Relaxed crystal structures

ScZr3N5 (P63/mmc), relaxed in r2SCAN:
{"group": "P6_3/mmc", "cell": {"a": 3.526, "c": 24.025}, "sites": [["Sc", "2a", 0, 0, 0], ["Zr", "2b", 0, 0, 0.25], ["Zr", "4f", "1/3", "2/3", 0.6245], ["N", "2c", "1/3", "2/3", 0.25], ["N", "4e", 0, 0, 0.1532], ["N", "4f", "1/3", "2/3", 0.5445]]}

ScZr3N5 (Cmcm), relaxed in r2SCAN:
{"group": "Cmcm", "cell": {"a": 3.125, "b": 10.479, "c": 13.304}, "sites": [["Sc", "4a", 0, 0, 0], ["Zr", "8f", 0, 0.2646, 0.1118], ["Zr", "4c", 0, 0.516, 0.25], ["N", "4c", 0, 0.1582, 0.25], ["N", "8f", 0, 0.3612, 0.548], ["N", "8f", 0, 0.0958, 0.6492]]}

ScZr3N5 (P-1), relaxed in r2SCAN:
{"group": "P-1", "cell": {"a": 5.576, "b": 6.422, "c": 7.341, "alpha": 76.56, "beta": 106.66, "gamma": 108.04}, "sites": [["Sc", "2i", 0.712, 0.453, 0.4086], ["Zr", "2i", 0.9091, 0.658, 0.8095], ["Zr", "2i", 0.4697, 0.239, -0.0112], ["Zr", "2i", 0.3088, 0.0518, 0.5968], ["N", "2i", -0.0115, 0.7436, 0.5283], ["N", "2i", 0.7904, 0.5345, 0.0849], ["N", "2i", 0.5662, 0.3578, 0.7009], ["N", "2i", 0.4135, 0.1639, 0.3101], ["N", "2i", 0.2389, 0.9405, 0.8793]]}

ScZr3N5 (Pbam), relaxed in r2SCAN:
{"group": "Pbam", "cell": {"a": 10.519, "b": 13.368, "c": 3.152}, "sites": [["Sc", "4g", 0.2508, 0.3761, 0], ["Zr", "2a", 0, 0, 0], ["Zr", "2d", 0, 0.5, 0.5], ["Zr", "4g", -0.0205, 0.2807, 0], ["Zr", "4h", 0.2255, 0.1217, 0.5], ["N", "4h", 0.8591, 0.0332, 0.5], ["N", "4g", 0.3722, 0.0618, 0], ["N", "4h", 0.3477, 0.2573, 0.5], ["N", "4g", 0.0966, 0.1486, 0], ["N", "4h", 0.0992, 0.3554, 0.5]]}

ScZr3N5 (C2/m), relaxed in r2SCAN:
{"group": "C2/m", "cell": {"a": 10.491, "b": 3.134, "c": 14.071, "beta": 110.08}, "sites": [["Sc", "4i", 0.6596, 0, 0.0546], ["Zr", "4i", 0.9754, 0, 0.1631], ["Zr", "4i", 0.2933, 0, 0.3014], ["Zr", "4i", 0.1054, 0, 0.4425], ["N", "2a", 0, 0, 0], ["N", "4i", 0.321, 0, 0.1016], ["N", "4i", 0.6327, 0, 0.2012], ["N", "4i", 0.9333, 0, 0.3015], ["N", "4i", 0.7259, 0, 0.4043], ["N", "2d", 0, 0.5, 0.5]]}

ScZr3N5 (Pnma), relaxed in r2SCAN:
{"group": "Pnma", "cell": {"a": 10.527, "b": 3.137, "c": 13.271}, "sites": [["Sc", "4c", 0.0226, 0.75, 0.8753], ["Zr", "4c", 0.7704, 0.25, 0.7709], ["Zr", "4c", 0.2438, 0.25, 0.0054], ["Zr", "4c", 0.5021, 0.25, 0.8808], ["N", "4c", 0.9068, 0.75, 0.7335], ["N", "4c", 0.1564, 0.25, 0.8595], ["N", "4c", 0.392, 0.75, 0.9705], ["N", "4c", 0.3466, 0.25, 0.1541], ["N", "4c", 0.1194, 0.75, 0.0625]]}

ScZr3N5 (C2/m), relaxed in r2SCAN:
{"group": "C2/m", "cell": {"a": 10.67, "b": 3.227, "c": 16.349, "beta": 122.82}, "sites": [["Zr", "2a", 0, 0, 0], ["Sc", "4i", 0.8201, 0, 0.1073], ["Zr", "4i", 0.6402, 0, 0.2108], ["Zr", "4i", 0.1746, 0, 0.39], ["Zr", "2c", 0, 0, 0.5], ["N", "4i", 0.4089, 0, 0.0496], ["N", "4i", 0.2107, 0, 0.1428], ["N", "4i", 0.0342, 0, 0.2359], ["N", "4i", 0.7809, 0, 0.3642], ["N", "4i", 0.5997, 0, 0.4567]]}

ScZr3N5 (P-1), relaxed in r2SCAN:
{"group": "P-1", "cell": {"a": 5.623, "b": 6.453, "c": 8.105, "alpha": 90.04, "beta": 121.44, "gamma": 73.27}, "sites": [["Sc", "2i", 0.1744, 0.2059, 0.8858], ["Zr", "2i", 0.1781, 0.7084, 0.8817], ["Zr", "2i", 0.5407, 0.116, 0.6853], ["Zr", "2i", 0.5476, 0.6125, 0.6846], ["N", "2i", 0.7426, 0.3119, 0.6267], ["N", "2i", 0.7484, 0.8151, 0.6268], ["N", "2i", 0.3923, 0.4055, 0.8126], ["N", "2i", 0.389, 0.8986, 0.8119], ["N", "1a", 0, 0, 0], ["N", "1c", 0, 0.5, 0]]}

ScZr3N5 (P21/m), relaxed in r2SCAN:
{"group": "P2_1/m", "cell": {"a": 9.947, "b": 3.24, "c": 22.07, "beta": 90.81}, "sites": [["Zr", "2e", 0.9058, 0.75, 0.0432], ["Zr", "2e", 0.5899, 0.75, 0.0463], ["Zr", "2e", 0.759, 0.25, 0.159], ["Zr", "2e", 0.0882, 0.25, 0.1488], ["Sc", "2e", 0.4097, 0.25, 0.142], ["Zr", "2e", 0.2534, 0.75, 0.2546], ["Zr", "2e", 0.567, 0.75, 0.2546], ["Zr", "2e", 0.7514, 0.25, 0.3463], ["Zr", "2e", 0.0682, 0.25, 0.3435], ["Sc", "2e", 0.9121, 0.75, 0.4524], ["Zr", "2e", 0.2598, 0.75, 0.4443], ["Sc", "2e", 0.579, 0.75, 0.445], ["N", "2e", 0.7493, 0.25, 0.0562], ["N", "2e", 0.046, 0.25, 0.051], ["N", "2e", 0.4518, 0.25, 0.0494], ["N", "2e", 0.9121, 0.75, 0.149], ["N", "2e", 0.2376, 0.75, 0.1514], ["N", "2e", 0.5843, 0.75, 0.1507], ["N", "2e", 0.7104, 0.25, 0.2508], ["N", "2e", 0.1143, 0.25, 0.2485], ["N", "2e", 0.4131, 0.25, 0.2438], ["N", "2e", 0.913, 0.75, 0.3544], ["N", "2e", 0.21, 0.75, 0.35], ["N", "2e", 0.6146, 0.75, 0.35], ["N", "2e", 0.7483, 0.25, 0.4514], ["N", "2e", 0.0844, 0.25, 0.4495], ["N", "2e", 0.4082, 0.25, 0.4532]]}

ScZr3N5 (P-1), relaxed in r2SCAN+rVV10:
{"group": "P-1", "cell": {"a": 5.608, "b": 6.44, "c": 8.091, "alpha": 90.03, "beta": 121.43, "gamma": 73.27}, "sites": [["Sc", "2i", 0.1744, 0.2059, 0.8858], ["Zr", "2i", 0.1775, 0.7084, 0.8819], ["Zr", "2i", 0.5398, 0.1161, 0.6852], ["Zr", "2i", 0.5463, 0.6129, 0.6842], ["N", "2i", 0.7434, 0.3118, 0.6266], ["N", "2i", 0.7488, 0.815, 0.6266], ["N", "2i", 0.3917, 0.4054, 0.8122], ["N", "2i", 0.3886, 0.899, 0.8115], ["N", "1a", 0, 0, 0], ["N", "1c", 0, 0.5, 0]]}

ScZr3N5 (C2/m), relaxed in r2SCAN+rVV10:
{"group": "C2/m", "cell": {"a": 10.473, "b": 3.13, "c": 14.024, "beta": 110.06}, "sites": [["Sc", "4i", 0.6598, 0, 0.0546], ["Zr", "4i", 0.9758, 0, 0.163], ["Zr", "4i", 0.2936, 0, 0.3013], ["Zr", "4i", 0.1055, 0, 0.4425], ["N", "2a", 0, 0, 0], ["N", "4i", 0.3208, 0, 0.1018], ["N", "4i", 0.633, 0, 0.2013], ["N", "4i", 0.9338, 0, 0.3015], ["N", "4i", 0.7261, 0, 0.4041], ["N", "2d", 0, 0.5, 0.5]]}

ScZr3N5 (P-1), relaxed in r2SCAN:
{"group": "P-1", "cell": {"a": 5.625, "b": 6.455, "c": 7.053, "alpha": 103.22, "beta": 93.76, "gamma": 106.75}, "sites": [["Sc", "2i", 0.2112, 0.3995, 0.3859], ["Zr", "2i", 0.2038, 0.8945, 0.3817], ["Zr", "2i", 0.3556, 0.7902, 0.8141], ["Zr", "2i", 0.3625, 0.296, 0.8162], ["N", "2i", 0.0785, 0.4385, 0.6891], ["N", "2i", 0.0789, 0.9447, 0.6867], ["N", "2i", 0.3786, 0.8777, 0.1262], ["N", "2i", 0.3838, 0.3758, 0.1274], ["N", "2i", 0.4964, 0.7529, 0.4996]]}
